Relaxed structures from a DFT study of CH3C(CH)CHC(CH3)CH2O adsorbed on Ru(0001)

They can include metastable forms and reference structures, such as a clean host or a free molecule. Learned potentials proposed many of the starting structures, and made any amorphous part.

A slab (C7H10ORu64), relaxed in rev-vdW-DF2 with the first 32 atoms held:
82
Lattice="10.8425 0 0 -5.4212 9.3898 0 0 0 25" pbc="T T F"
Ru 0 1.565 6
Ru 2.711 1.565 6
Ru 5.421 1.565 6
Ru 8.132 1.565 6
Ru -1.355 3.912 6
Ru 1.355 3.912 6
Ru 4.066 3.912 6
Ru 6.777 3.912 6
Ru -2.711 6.26 6
Ru 0 6.26 6
Ru 2.711 6.26 6
Ru 5.421 6.26 6
Ru -4.066 8.607 6
Ru -1.355 8.607 6
Ru 1.355 8.607 6
Ru 4.066 8.607 6
Ru 1.355 0.783 8.138
Ru 4.066 0.783 8.138
Ru 6.777 0.783 8.138
Ru 9.487 0.783 8.138
Ru 0 3.13 8.138
Ru 2.711 3.13 8.138
Ru 5.421 3.13 8.138
Ru 8.132 3.13 8.138
Ru -1.355 5.477 8.138
Ru 1.355 5.477 8.138
Ru 4.066 5.477 8.138
Ru 6.777 5.477 8.138
Ru -2.711 7.825 8.138
Ru 0 7.825 8.138
Ru 2.711 7.825 8.138
Ru 5.421 7.825 8.138
Ru -4.065 8.616 10.23
Ru 0.006 1.552 10.269
Ru 2.713 1.553 10.27
Ru 5.42 1.561 10.273
Ru 8.133 1.562 10.275
Ru -1.347 3.908 10.289
Ru 1.369 3.916 10.26
Ru 4.074 3.916 10.27
Ru 6.781 3.907 10.275
Ru -2.706 6.251 10.255
Ru 0.008 6.255 10.271
Ru 2.718 6.257 10.263
Ru 5.419 6.266 10.282
Ru -1.351 8.601 10.261
Ru 1.361 8.605 10.273
Ru 4.074 8.607 10.276
Ru 6.807 0.774 12.322
Ru 9.435 0.797 12.331
Ru -0.018 3.145 12.32
Ru 2.687 3.123 12.334
Ru 8.126 3.138 12.328
Ru 5.436 3.155 12.324
Ru 6.775 5.434 12.322
Ru -1.362 5.472 12.322
Ru 1.358 5.511 12.325
Ru 4.06 5.479 12.329
Ru -2.681 7.785 12.348
Ru 0.036 7.811 12.33
Ru 2.713 7.829 12.331
Ru 5.401 7.809 12.366
Ru 4.116 0.803 12.451
Ru 1.357 0.865 12.482
C -3.998 8.663 13.782
O 1.801 2.238 14.014
H 5.876 8.198 14.231
C -2.813 8.221 14.478
C -1.589 9.035 14.453
C 3.921 1.073 14.625
H -0.692 8.467 14.755
H 6.069 0.997 15.012
C 2.672 1.828 15.075
H 5.378 2.64 15.053
C 5.181 1.583 15.304
H -3.697 6.411 15.28
H -1.93 6.521 15.48
C -2.866 7.102 15.491
H 2.973 2.748 15.605
H 2.072 1.204 15.766
H 5.079 1.517 16.406
H -2.998 7.511 16.509

A slab (C7H10ORu64), relaxed in rev-vdW-DF2 with the first 32 atoms held:
82
Lattice="10.8425 0 0 -5.4212 9.3898 0 0 0 25" pbc="T T F"
Ru 0 1.565 6
Ru 2.711 1.565 6
Ru 5.421 1.565 6
Ru 8.132 1.565 6
Ru -1.355 3.912 6
Ru 1.355 3.912 6
Ru 4.066 3.912 6
Ru 6.777 3.912 6
Ru -2.711 6.26 6
Ru 0 6.26 6
Ru 2.711 6.26 6
Ru 5.421 6.26 6
Ru -4.066 8.607 6
Ru -1.355 8.607 6
Ru 1.355 8.607 6
Ru 4.066 8.607 6
Ru 1.355 0.783 8.138
Ru 4.066 0.783 8.138
Ru 6.777 0.783 8.138
Ru 9.487 0.783 8.138
Ru 0 3.13 8.138
Ru 2.711 3.13 8.138
Ru 5.421 3.13 8.138
Ru 8.132 3.13 8.138
Ru -1.355 5.477 8.138
Ru 1.355 5.477 8.138
Ru 4.066 5.477 8.138
Ru 6.777 5.477 8.138
Ru -2.711 7.825 8.138
Ru 0 7.825 8.138
Ru 2.711 7.825 8.138
Ru 5.421 7.825 8.138
Ru 5.43 1.55 10.247
Ru 2.719 1.578 10.231
Ru 1.357 3.915 10.249
Ru 0.009 1.561 10.279
Ru 8.144 1.562 10.28
Ru -1.356 3.906 10.274
Ru 4.07 3.911 10.269
Ru 6.778 3.916 10.273
Ru -2.708 6.256 10.268
Ru 0.013 6.254 10.282
Ru 2.716 6.258 10.279
Ru 5.435 6.255 10.273
Ru -4.061 8.612 10.281
Ru -1.349 8.602 10.263
Ru 1.366 8.601 10.271
Ru 4.078 8.602 10.269
Ru 6.807 0.759 12.325
Ru 9.502 0.772 12.335
Ru -0.017 3.144 12.325
Ru 8.165 3.106 12.327
Ru -1.323 5.496 12.321
Ru 1.365 5.457 12.331
Ru 4.042 5.487 12.337
Ru -2.689 7.81 12.318
Ru 0.012 7.807 12.323
Ru 2.712 7.837 12.33
Ru 5.414 7.842 12.325
Ru 1.35 0.766 12.374
Ru 4.098 0.756 12.364
Ru 2.695 3.144 12.368
Ru 5.43 3.155 12.406
Ru 6.818 5.48 12.375
C 2.84 1.732 13.844
H 1.905 1.238 14.293
C 5.279 2.111 14.445
O 6.996 5.359 14.354
C 4.047 1.301 14.507
H 7.599 3.353 14.518
C 5.421 3.536 14.554
H 4.292 5.419 14.603
H 6.183 1.527 14.704
C 6.807 4.084 14.888
H 3.331 3.964 15.038
C 4.325 4.419 15.106
H -2.234 8.892 15.364
C 4.021 0.199 15.54
H -0.463 9.01 15.517
H 6.948 4.143 15.991
H 4.543 4.662 16.165
H 3.915 0.626 16.553

A slab (C7H10ORu64), relaxed in rev-vdW-DF2 with the first 32 atoms held:
82
Lattice="10.8425 0 0 -5.4212 9.3898 0 0 0 25" pbc="T T F"
Ru 0 1.565 6
Ru 2.711 1.565 6
Ru 5.421 1.565 6
Ru 8.132 1.565 6
Ru -1.355 3.912 6
Ru 1.355 3.912 6
Ru 4.066 3.912 6
Ru 6.777 3.912 6
Ru -2.711 6.26 6
Ru 0 6.26 6
Ru 2.711 6.26 6
Ru 5.421 6.26 6
Ru -4.066 8.607 6
Ru -1.355 8.607 6
Ru 1.355 8.607 6
Ru 4.066 8.607 6
Ru 1.355 0.783 8.138
Ru 4.066 0.783 8.138
Ru 6.777 0.783 8.138
Ru 9.487 0.783 8.138
Ru 0 3.13 8.138
Ru 2.711 3.13 8.138
Ru 5.421 3.13 8.138
Ru 8.132 3.13 8.138
Ru -1.355 5.477 8.138
Ru 1.355 5.477 8.138
Ru 4.066 5.477 8.138
Ru 6.777 5.477 8.138
Ru -2.711 7.825 8.138
Ru 0 7.825 8.138
Ru 2.711 7.825 8.138
Ru 5.421 7.825 8.138
Ru 1.355 8.602 10.243
Ru 0.004 1.563 10.271
Ru 2.705 1.564 10.264
Ru 5.436 1.563 10.288
Ru 8.124 1.557 10.283
Ru -1.35 3.9 10.275
Ru 1.356 3.89 10.266
Ru 4.077 3.916 10.254
Ru 6.779 3.9 10.28
Ru -2.702 6.253 10.273
Ru -0.001 6.257 10.282
Ru 2.716 6.261 10.251
Ru 5.434 6.252 10.252
Ru -4.051 8.6 10.274
Ru -1.348 8.591 10.27
Ru 4.082 8.608 10.252
Ru 1.339 0.758 12.325
Ru 4.034 0.752 12.303
Ru 9.527 0.8 12.328
Ru -0.004 3.118 12.328
Ru 2.744 3.091 12.337
Ru 8.13 3.118 12.336
Ru 1.331 5.44 12.331
Ru -1.359 5.473 12.339
Ru 4.074 5.499 12.348
Ru 6.799 5.473 12.322
Ru -2.684 7.809 12.335
Ru 5.453 7.844 12.309
Ru 6.8 0.794 12.373
Ru 5.378 3.141 12.392
Ru -0.047 7.755 12.417
Ru 2.76 7.851 12.368
C 1.295 8.359 13.849
O 3.944 3.011 14.039
C 2.672 6.296 14.236
H 6.509 0.002 14.293
H 1.703 5.687 14.27
C 3.868 5.489 14.521
C 2.417 7.717 14.517
H 5.367 7.085 14.777
C 3.641 4.045 14.999
H 5.947 5.44 15.084
C 5.077 6.109 15.203
H 2.592 3.89 15.308
H 4.205 8.634 15.403
C 3.139 8.478 15.609
H 8.104 0.081 15.727
H 4.289 3.853 15.873
H 4.91 6.248 16.289
H 3.052 7.941 16.568

A slab (C7H10ORu64), relaxed in rev-vdW-DF2 with the first 32 atoms held:
82
Lattice="10.8425 0 0 -5.4212 9.3898 0 0 0 25" pbc="T T F"
Ru 0 1.565 6
Ru 2.711 1.565 6
Ru 5.421 1.565 6
Ru 8.132 1.565 6
Ru -1.355 3.912 6
Ru 1.355 3.912 6
Ru 4.066 3.912 6
Ru 6.777 3.912 6
Ru -2.711 6.26 6
Ru 0 6.26 6
Ru 2.711 6.26 6
Ru 5.421 6.26 6
Ru -4.066 8.607 6
Ru -1.355 8.607 6
Ru 1.355 8.607 6
Ru 4.066 8.607 6
Ru 1.355 0.783 8.138
Ru 4.066 0.783 8.138
Ru 6.777 0.783 8.138
Ru 9.487 0.783 8.138
Ru 0 3.13 8.138
Ru 2.711 3.13 8.138
Ru 5.421 3.13 8.138
Ru 8.132 3.13 8.138
Ru -1.355 5.477 8.138
Ru 1.355 5.477 8.138
Ru 4.066 5.477 8.138
Ru 6.777 5.477 8.138
Ru -2.711 7.825 8.138
Ru 0 7.825 8.138
Ru 2.711 7.825 8.138
Ru 5.421 7.825 8.138
Ru 1.358 3.906 10.241
Ru 0.007 1.566 10.257
Ru 2.716 1.562 10.283
Ru 5.427 1.558 10.268
Ru 8.138 1.563 10.269
Ru -1.345 3.896 10.283
Ru 4.063 3.903 10.284
Ru 6.782 3.913 10.275
Ru -2.716 6.271 10.262
Ru 0.014 6.26 10.252
Ru 2.725 6.264 10.255
Ru 5.433 6.253 10.271
Ru -4.06 8.603 10.262
Ru -1.343 8.6 10.285
Ru 1.366 8.607 10.253
Ru 4.074 8.607 10.277
Ru 1.348 0.751 12.316
Ru 4.076 0.814 12.331
Ru 6.783 0.794 12.322
Ru 9.508 0.804 12.33
Ru 5.42 3.125 12.333
Ru 8.135 3.11 12.334
Ru 6.775 5.447 12.323
Ru -1.391 5.457 12.318
Ru 4.106 5.5 12.327
Ru 2.744 7.836 12.318
Ru 5.396 7.827 12.321
Ru -0.056 3.094 12.412
Ru 2.74 3.118 12.373
Ru 1.407 5.505 12.379
Ru -2.704 7.828 12.377
Ru 0.014 7.828 12.38
C 1.158 3.937 13.836
H 1.963 3.239 14.265
H -0.952 5.571 14.269
C 0.043 6.125 14.259
O -2.579 7.484 14.321
C 1.163 5.219 14.523
C -0.102 7.552 14.549
H 1.979 8.171 14.883
C -1.494 8.003 15.031
H -1.497 9.119 14.997
H 6.178 0.005 15.249
C 0.97 8.315 15.302
H 2.764 6.397 15.447
H 2.941 4.645 15.582
C 2.208 5.464 15.588
H -1.618 7.707 16.098
H 0.999 8.028 16.371
H 1.734 5.498 16.583
